Relaxed structures from a DFT study of CoCp2 adsorbed on Si(100)-(2×1), with one H on each dimer atom

They can include metastable forms and reference structures, such as a clean host or a free molecule. Learned potentials proposed many of the starting structures, and made any amorphous part.

A slab (C10CoH34Si56, net moment 1 μB), relaxed in r2SCAN+rVV10 with the first 32 atoms held:
101
Lattice="10.8715 0 0 0 10.8715 0 0 0 31" pbc="T T F"
H 0.806 0.806 5.006
H 6.239 0.804 5
H 1.912 1.912 5.006
H 7.35 1.914 5
H 3.524 3.524 5.006
H 8.957 3.522 5
H 4.63 4.63 5.006
H 10.068 4.632 5
H 0.804 6.239 5
H 6.242 6.242 5.006
H 7.348 7.348 5.006
H 1.914 7.35 5
H 3.522 8.957 5
H 8.959 8.959 5.006
H 4.632 10.068 5
H 10.066 10.066 5.006
Si 0 0 5.928
Si 5.436 0 5.928
Si 2.718 2.718 5.928
Si 8.154 2.718 5.928
Si 0 5.436 5.928
Si 5.436 5.436 5.928
Si 2.718 8.154 5.928
Si 8.154 8.154 5.928
Si 4.077 1.359 7.287
Si 9.513 1.359 7.287
Si 1.359 4.077 7.287
Si 6.795 4.077 7.287
Si 4.077 6.795 7.287
Si 9.513 6.795 7.287
Si 1.359 9.513 7.287
Si 6.795 9.513 7.287
Si 8.131 0.023 8.642
Si 5.459 2.695 8.642
Si 10.849 2.741 8.643
Si 8.177 5.413 8.643
Si 2.695 5.459 8.642
Si 0.024 8.131 8.642
Si 5.413 8.177 8.643
Si 2.741 10.849 8.643
Si 1.36 1.359 9.918
Si 4.077 4.077 9.915
Si 6.795 6.795 9.918
Si 9.513 9.513 9.914
Si 6.795 1.359 10.081
Si 9.513 4.077 10.082
Si 1.36 6.795 10.081
Si 4.077 9.513 10.084
Si 10.87 -0.001 11.228
Si 2.719 2.72 11.228
Si 5.436 5.434 11.227
Si 8.157 8.154 11.227
Si 5.436 0.001 11.482
Si 8.153 2.717 11.48
Si 0.002 5.437 11.48
Si 2.718 8.154 11.482
Si 9.588 1.282 12.719
Si 4.002 1.439 12.721
Si 1.437 4.003 12.72
Si 6.718 4.152 12.719
Si 4.153 6.715 12.72
Si 9.439 6.873 12.718
Si 6.877 9.438 12.719
Si 1.28 9.589 12.72
Si 2.204 0.515 13.925
Si 0.504 2.215 13.932
Si 4.931 3.228 13.94
Si 3.225 4.927 13.94
Si 7.652 5.939 13.93
Si 5.953 7.639 13.921
Si 10.364 8.66 13.94
Si 8.664 10.365 13.94
H 2.577 0.14 15.32
H 0.131 2.587 15.331
H 5.314 2.85 15.335
H 2.844 5.303 15.335
H 8.024 5.568 15.33
H 5.582 8.015 15.316
H 10.741 8.276 15.334
H 8.287 10.746 15.335
H 2.918 8.312 15.572
H 5.269 10.709 15.588
C 2.895 8.304 16.653
C 5.271 10.723 16.668
H 1.337 9.816 17.147
H 3.731 1.38 17.168
H 4.478 6.794 17.157
H 6.805 9.162 17.168
C 4.472 0.668 17.495
C 3.731 7.493 17.5
C 2.059 9.085 17.477
C 6.091 9.893 17.514
Co 4.088 9.501 17.86
C 4.745 0.297 18.849
C 3.401 7.769 18.845
C 2.424 8.812 18.833
C 5.804 10.21 18.859
H 4.262 0.711 19.722
H 3.867 7.343 19.719
H 1.996 9.283 19.704
H 6.233 9.744 19.732

A slab (C10CoH34Si56, net moment 1 μB), relaxed in r2SCAN+rVV10 with the first 32 atoms held:
101
Lattice="10.8715 0 0 0 10.8715 0 0 0 31" pbc="T T F"
H 0.806 0.806 5.006
H 6.239 0.804 5
H 1.912 1.912 5.006
H 7.35 1.914 5
H 3.524 3.524 5.006
H 8.957 3.522 5
H 4.63 4.63 5.006
H 10.068 4.632 5
H 0.804 6.239 5
H 6.242 6.242 5.006
H 7.348 7.348 5.006
H 1.914 7.35 5
H 3.522 8.957 5
H 8.959 8.959 5.006
H 4.632 10.068 5
H 10.066 10.066 5.006
Si 0 0 5.928
Si 5.436 0 5.928
Si 2.718 2.718 5.928
Si 8.154 2.718 5.928
Si 0 5.436 5.928
Si 5.436 5.436 5.928
Si 2.718 8.154 5.928
Si 8.154 8.154 5.928
Si 4.077 1.359 7.287
Si 9.513 1.359 7.287
Si 1.359 4.077 7.287
Si 6.795 4.077 7.287
Si 4.077 6.795 7.287
Si 9.513 6.795 7.287
Si 1.359 9.513 7.287
Si 6.795 9.513 7.287
Si 8.131 0.023 8.642
Si 5.459 2.695 8.642
Si 10.848 2.741 8.643
Si 8.177 5.413 8.643
Si 2.694 5.459 8.642
Si 0.023 8.131 8.642
Si 5.413 8.177 8.643
Si 2.74 10.849 8.643
Si 1.357 1.358 9.918
Si 4.076 4.076 9.914
Si 6.794 6.793 9.918
Si 9.512 9.512 9.915
Si 6.794 1.359 10.081
Si 9.512 4.076 10.083
Si 1.358 6.794 10.081
Si 4.076 9.512 10.083
Si 2.719 2.718 11.227
Si 5.432 5.434 11.228
Si 8.153 8.154 11.228
Si 10.87 10.869 11.229
Si 5.436 0 11.48
Si 8.152 2.717 11.482
Si -0.001 5.436 11.482
Si 2.716 8.152 11.481
Si 9.586 1.278 12.721
Si 4.001 1.436 12.718
Si 1.438 4.001 12.718
Si 6.712 4.151 12.72
Si 4.15 6.716 12.72
Si 9.436 6.873 12.721
Si 6.871 9.437 12.719
Si 1.28 9.586 12.721
Si 2.213 0.503 13.932
Si 0.513 2.204 13.922
Si 4.924 3.223 13.939
Si 3.224 4.928 13.94
Si 7.637 5.948 13.924
Si 5.938 7.649 13.932
Si 10.364 8.661 13.941
Si 8.658 10.36 13.94
H 2.585 0.134 15.331
H 0.14 2.583 15.316
H 5.299 2.839 15.334
H 2.845 5.308 15.335
H 8.008 5.568 15.318
H 5.566 8.022 15.331
H 10.743 8.283 15.337
H 8.274 10.734 15.335
H 8.283 2.819 15.547
H 10.683 5.28 15.632
C 8.26 2.789 16.627
C 10.671 5.27 16.712
H 9.879 1.333 17.128
H 1.287 3.682 17.22
H 6.751 4.34 17.152
H 9.053 6.713 17.224
C 9.118 2.02 17.466
C 7.468 3.599 17.472
C 9.804 6.009 17.549
C 0.564 4.41 17.555
Co 9.452 4.001 17.88
C 8.76 2.261 18.834
C 7.764 3.257 18.839
C 0.259 4.716 18.922
C 10.103 5.68 18.919
H 9.227 1.814 19.697
H 7.312 3.706 19.71
H 0.686 4.235 19.788
H 9.605 6.088 19.785

A slab (C10CoH34Si56, net moment 1 μB), relaxed in r2SCAN+rVV10 with the first 32 atoms held:
101
Lattice="10.8715 0 0 0 10.8715 0 0 0 31" pbc="T T F"
H 0.806 0.806 5.006
H 6.239 0.804 5
H 1.912 1.912 5.006
H 7.35 1.914 5
H 3.524 3.524 5.006
H 8.957 3.522 5
H 4.63 4.63 5.006
H 10.068 4.632 5
H 0.804 6.239 5
H 6.242 6.242 5.006
H 7.348 7.348 5.006
H 1.914 7.35 5
H 3.522 8.957 5
H 8.959 8.959 5.006
H 4.632 10.068 5
H 10.066 10.066 5.006
Si 0 0 5.928
Si 5.436 0 5.928
Si 2.718 2.718 5.928
Si 8.154 2.718 5.928
Si 0 5.436 5.928
Si 5.436 5.436 5.928
Si 2.718 8.154 5.928
Si 8.154 8.154 5.928
Si 4.077 1.359 7.287
Si 9.513 1.359 7.287
Si 1.359 4.077 7.287
Si 6.795 4.077 7.287
Si 4.077 6.795 7.287
Si 9.513 6.795 7.287
Si 1.359 9.513 7.287
Si 6.795 9.513 7.287
Si 8.131 0.024 8.643
Si 5.459 2.696 8.642
Si 10.848 2.74 8.643
Si 8.175 5.413 8.642
Si 2.696 5.46 8.643
Si 0.025 8.131 8.642
Si 5.412 8.176 8.643
Si 2.741 10.847 8.642
Si 1.357 1.355 9.914
Si 4.078 4.078 9.918
Si 6.794 6.794 9.918
Si 9.517 9.514 9.915
Si 6.795 1.361 10.082
Si 9.511 4.077 10.081
Si 1.361 6.797 10.083
Si 4.075 9.511 10.083
Si 0.001 -0.001 11.233
Si 2.718 2.713 11.221
Si 5.436 5.436 11.235
Si 8.159 8.153 11.223
Si 5.434 0.001 11.477
Si 8.153 2.719 11.483
Si 10.87 5.438 11.477
Si 2.717 8.155 11.489
Si 9.588 1.283 12.723
Si 3.996 1.433 12.717
Si 1.431 3.995 12.705
Si 6.718 4.154 12.728
Si 4.154 6.719 12.73
Si 9.439 6.875 12.72
Si 6.877 9.439 12.707
Si 1.282 9.591 12.732
Si 2.208 0.514 13.942
Si 0.507 2.215 13.934
Si 4.925 3.219 13.934
Si 3.216 4.915 13.925
Si 7.652 5.947 13.937
Si 5.956 7.655 13.928
Si 10.36 8.664 13.944
Si 8.658 10.365 13.936
H 2.583 0.148 15.34
H 0.134 2.604 15.328
H 5.291 2.845 15.335
H 2.817 5.268 15.32
H 8.026 5.579 15.337
H 5.599 8.052 15.323
H 10.723 8.289 15.343
H 8.271 10.739 15.33
H 3.001 7.854 15.447
H 5.332 5.508 16.212
C 2.835 8.05 16.495
H 1.245 6.56 17.023
H 4.315 9.645 16.96
C 5.179 5.687 17.265
C 1.903 7.354 17.341
C 3.522 8.991 17.287
H 6.638 7.3 17.727
H 3.503 4.282 17.755
C 4.197 5.038 18.091
C 5.868 6.622 18.06
Co 3.815 7.062 18.052
C 1.974 7.911 18.642
C 3.031 8.864 18.63
C 4.324 5.532 19.413
C 5.298 6.569 19.378
H 1.409 7.595 19.505
H 3.38 9.431 19.48
H 5.592 7.188 20.212
H 3.721 5.251 20.262

A slab (C10CoH34Si56, net moment 1 μB), relaxed in r2SCAN+rVV10 with the first 32 atoms held:
101
Lattice="10.8715 0 0 0 10.8715 0 0 0 31" pbc="T T F"
H 0.806 0.806 5.006
H 6.239 0.804 5
H 1.912 1.912 5.006
H 7.35 1.914 5
H 3.524 3.524 5.006
H 8.957 3.522 5
H 4.63 4.63 5.006
H 10.068 4.632 5
H 0.804 6.239 5
H 6.242 6.242 5.006
H 7.348 7.348 5.006
H 1.914 7.35 5
H 3.522 8.957 5
H 8.959 8.959 5.006
H 4.632 10.068 5
H 10.066 10.066 5.006
Si 0 0 5.928
Si 5.436 0 5.928
Si 2.718 2.718 5.928
Si 8.154 2.718 5.928
Si 0 5.436 5.928
Si 5.436 5.436 5.928
Si 2.718 8.154 5.928
Si 8.154 8.154 5.928
Si 4.077 1.359 7.287
Si 9.513 1.359 7.287
Si 1.359 4.077 7.287
Si 6.795 4.077 7.287
Si 4.077 6.795 7.287
Si 9.513 6.795 7.287
Si 1.359 9.513 7.287
Si 6.795 9.513 7.287
Si 8.13 0.023 8.643
Si 5.459 2.693 8.642
Si 10.849 2.742 8.643
Si 8.177 5.415 8.642
Si 2.694 5.459 8.643
Si 0.022 8.131 8.643
Si 5.414 8.178 8.643
Si 2.743 10.849 8.642
Si 1.363 1.361 9.914
Si 4.075 4.073 9.914
Si 6.796 6.796 9.918
Si 9.511 9.512 9.918
Si 6.793 1.358 10.083
Si 9.513 4.08 10.082
Si 1.357 6.795 10.082
Si 4.078 9.514 10.083
Si 0.005 0 11.222
Si 2.719 2.717 11.233
Si 5.436 5.431 11.222
Si 8.153 8.154 11.235
Si 5.434 0.001 11.488
Si 8.152 2.72 11.477
Si -0.001 5.437 11.484
Si 2.716 8.155 11.477
Si 9.595 1.287 12.705
Si 3.999 1.437 12.73
Si 1.435 4.001 12.723
Si 6.714 4.151 12.719
Si 4.149 6.712 12.706
Si 9.435 6.872 12.728
Si 6.87 9.437 12.731
Si 1.285 9.593 12.719
Si 2.206 0.51 13.943
Si 0.504 2.211 13.935
Si 4.926 3.23 13.943
Si 3.225 4.932 13.936
Si 7.642 5.938 13.936
Si 5.932 7.634 13.927
Si 10.369 8.666 13.936
Si 8.673 10.375 13.925
H 2.575 0.133 15.341
H 0.116 2.585 15.329
H 5.302 2.863 15.341
H 2.851 5.32 15.33
H 8.009 5.564 15.336
H 5.532 7.988 15.321
H 10.744 8.299 15.336
H 8.318 10.776 15.319
H 5.721 10.565 15.504
H 8.026 8.29 16.186
C 5.557 10.743 16.557
H 7.012 1.517 17.004
H 3.925 9.294 17.054
C 7.887 8.441 17.246
C 6.232 0.856 17.347
C 4.589 10.082 17.371
H 6.305 6.941 17.75
H 9.382 10.046 17.706
C 6.989 7.708 18.077
C 8.625 9.361 18.056
Co 6.559 9.774 18.064
C 5.767 0.719 18.671
C 4.756 10.564 18.688
C 7.078 8.263 19.373
C 8.098 9.281 19.362
H 6.112 1.274 19.53
H 4.218 10.227 19.561
H 6.489 7.974 20.23
H 8.394 9.882 20.208

A slab (C10CoH34Si56, net moment 1 μB), relaxed in r2SCAN+rVV10 with the first 32 atoms held:
101
Lattice="10.8715 0 0 0 10.8715 0 0 0 31" pbc="T T F"
H 0.806 0.806 5.006
H 6.239 0.804 5
H 1.912 1.912 5.006
H 7.35 1.914 5
H 3.524 3.524 5.006
H 8.957 3.522 5
H 4.63 4.63 5.006
H 10.068 4.632 5
H 0.804 6.239 5
H 6.242 6.242 5.006
H 7.348 7.348 5.006
H 1.914 7.35 5
H 3.522 8.957 5
H 8.959 8.959 5.006
H 4.632 10.068 5
H 10.066 10.066 5.006
Si 0 0 5.928
Si 5.436 0 5.928
Si 2.718 2.718 5.928
Si 8.154 2.718 5.928
Si 0 5.436 5.928
Si 5.436 5.436 5.928
Si 2.718 8.154 5.928
Si 8.154 8.154 5.928
Si 4.077 1.359 7.287
Si 9.513 1.359 7.287
Si 1.359 4.077 7.287
Si 6.795 4.077 7.287
Si 4.077 6.795 7.287
Si 9.513 6.795 7.287
Si 1.359 9.513 7.287
Si 6.795 9.513 7.287
Si 8.129 0.023 8.645
Si 5.459 2.692 8.642
Si 10.853 2.732 8.644
Si 8.172 5.429 8.643
Si 2.692 5.459 8.643
Si 0.023 8.129 8.645
Si 5.428 8.172 8.644
Si 2.732 10.853 8.644
Si 1.343 1.342 9.943
Si 4.074 4.074 9.911
Si 9.508 9.508 9.918
Si 6.815 6.815 9.952
Si 6.793 1.357 10.086
Si 9.514 4.085 10.054
Si 1.357 6.794 10.086
Si 4.085 9.514 10.055
Si 2.715 2.715 11.233
Si 5.434 5.435 11.223
Si 8.181 8.181 11.292
Si 10.845 10.843 11.265
Si 8.162 2.741 11.453
Si 10.859 5.425 11.474
Si 2.74 8.162 11.454
Si 5.425 10.859 11.475
Si 9.574 1.311 12.707
Si 4.001 1.432 12.721
Si 1.433 4.002 12.721
Si 6.716 4.151 12.709
Si 4.151 6.716 12.708
Si 1.309 9.573 12.711
Si 9.445 6.85 12.754
Si 6.852 9.447 12.755
Si 2.211 0.506 13.937
Si 0.505 2.212 13.936
Si 4.929 3.226 13.932
Si 3.227 4.929 13.932
Si 7.632 5.925 13.953
Si 5.925 7.633 13.952
Si 10.859 8.19 14.074
Si 8.193 10.864 14.073
H 7.225 0.974 14.661
H 0.967 7.221 14.665
H 2.584 0.135 15.338
H 0.131 2.584 15.336
H 5.303 2.861 15.331
H 2.861 5.302 15.331
H 7.982 5.496 15.338
H 5.494 7.985 15.337
C 10.159 9.052 15.639
C 9.063 10.173 15.638
H 9.501 0.225 16.043
H 0.215 9.468 16.06
C 9.578 7.99 16.568
C 7.999 9.622 16.582
H 10.045 7.017 16.668
C 8.183 8.22 16.746
H 7.044 10.121 16.699
H 7.442 7.5 17.067
Co 9.19 9.177 18.102
H 10.091 0.686 19.314
H 0.819 9.371 19.382
C 9.785 10.545 19.529
C 10.626 9.393 19.556
C 8.457 10.12 19.829
C 9.806 8.268 19.888
H 7.586 10.756 19.859
H 10.144 7.247 19.968
C 8.477 8.722 20.082
H 7.623 8.107 20.319

A slab (C10CoH34Si56, net moment 1 μB), relaxed in r2SCAN+rVV10 with the first 32 atoms held:
101
Lattice="10.8715 0 0 0 10.8715 0 0 0 31" pbc="T T F"
H 0.806 0.806 5.006
H 6.239 0.804 5
H 1.912 1.912 5.006
H 7.35 1.914 5
H 3.524 3.524 5.006
H 8.957 3.522 5
H 4.63 4.63 5.006
H 10.068 4.632 5
H 0.804 6.239 5
H 6.242 6.242 5.006
H 7.348 7.348 5.006
H 1.914 7.35 5
H 3.522 8.957 5
H 8.959 8.959 5.006
H 4.632 10.068 5
H 10.066 10.066 5.006
Si 0 0 5.928
Si 5.436 0 5.928
Si 2.718 2.718 5.928
Si 8.154 2.718 5.928
Si 0 5.436 5.928
Si 5.436 5.436 5.928
Si 2.718 8.154 5.928
Si 8.154 8.154 5.928
Si 4.077 1.359 7.287
Si 9.513 1.359 7.287
Si 1.359 4.077 7.287
Si 6.795 4.077 7.287
Si 4.077 6.795 7.287
Si 9.513 6.795 7.287
Si 1.359 9.513 7.287
Si 6.795 9.513 7.287
Si 8.132 0.024 8.643
Si 5.459 2.696 8.642
Si 10.848 2.74 8.643
Si 8.176 5.413 8.642
Si 2.696 5.459 8.643
Si 0.025 8.131 8.642
Si 5.412 8.176 8.643
Si 2.741 10.847 8.642
Si 1.358 1.355 9.915
Si 4.078 4.077 9.918
Si 6.794 6.794 9.918
Si 9.517 9.514 9.915
Si 6.795 1.361 10.082
Si 9.511 4.077 10.082
Si 1.361 6.796 10.083
Si 4.075 9.511 10.083
Si 2.719 2.712 11.222
Si 5.436 5.436 11.235
Si 8.159 8.153 11.222
Si 0.001 10.87 11.233
Si 5.434 0.001 11.477
Si 8.153 2.718 11.484
Si -0.001 5.436 11.477
Si 2.718 8.154 11.488
Si 9.589 1.282 12.723
Si 3.997 1.432 12.719
Si 1.432 3.993 12.707
Si 6.718 4.153 12.728
Si 4.154 6.717 12.731
Si 9.44 6.875 12.718
Si 6.877 9.439 12.706
Si 1.281 9.589 12.731
Si 2.209 0.51 13.943
Si 0.507 2.212 13.936
Si 4.925 3.219 13.936
Si 3.216 4.914 13.928
Si 7.653 5.946 13.935
Si 5.957 7.654 13.927
Si 10.359 8.663 13.942
Si 8.658 10.364 13.935
H 2.586 0.143 15.341
H 0.134 2.6 15.331
H 5.294 2.844 15.336
H 2.818 5.268 15.322
H 8.028 5.578 15.335
H 5.604 8.052 15.322
H 10.728 8.286 15.34
H 8.27 10.737 15.329
H 3.019 7.846 15.488
H 5.335 5.538 16.209
C 2.829 8.008 16.539
H 1.207 6.549 16.992
H 4.304 9.622 17.05
C 5.167 5.68 17.266
C 1.865 7.336 17.323
C 3.514 8.961 17.373
H 3.575 4.192 17.728
H 6.615 7.321 17.762
C 4.254 4.959 18.066
C 5.856 6.631 18.098
Co 3.814 7.024 18.068
C 2.018 7.803 18.663
C 2.987 8.859 18.676
C 4.307 5.528 19.374
C 5.35 6.511 19.408
H 1.461 7.452 19.519
H 3.31 9.412 19.543
H 3.696 5.233 20.213
H 5.633 7.105 20.262
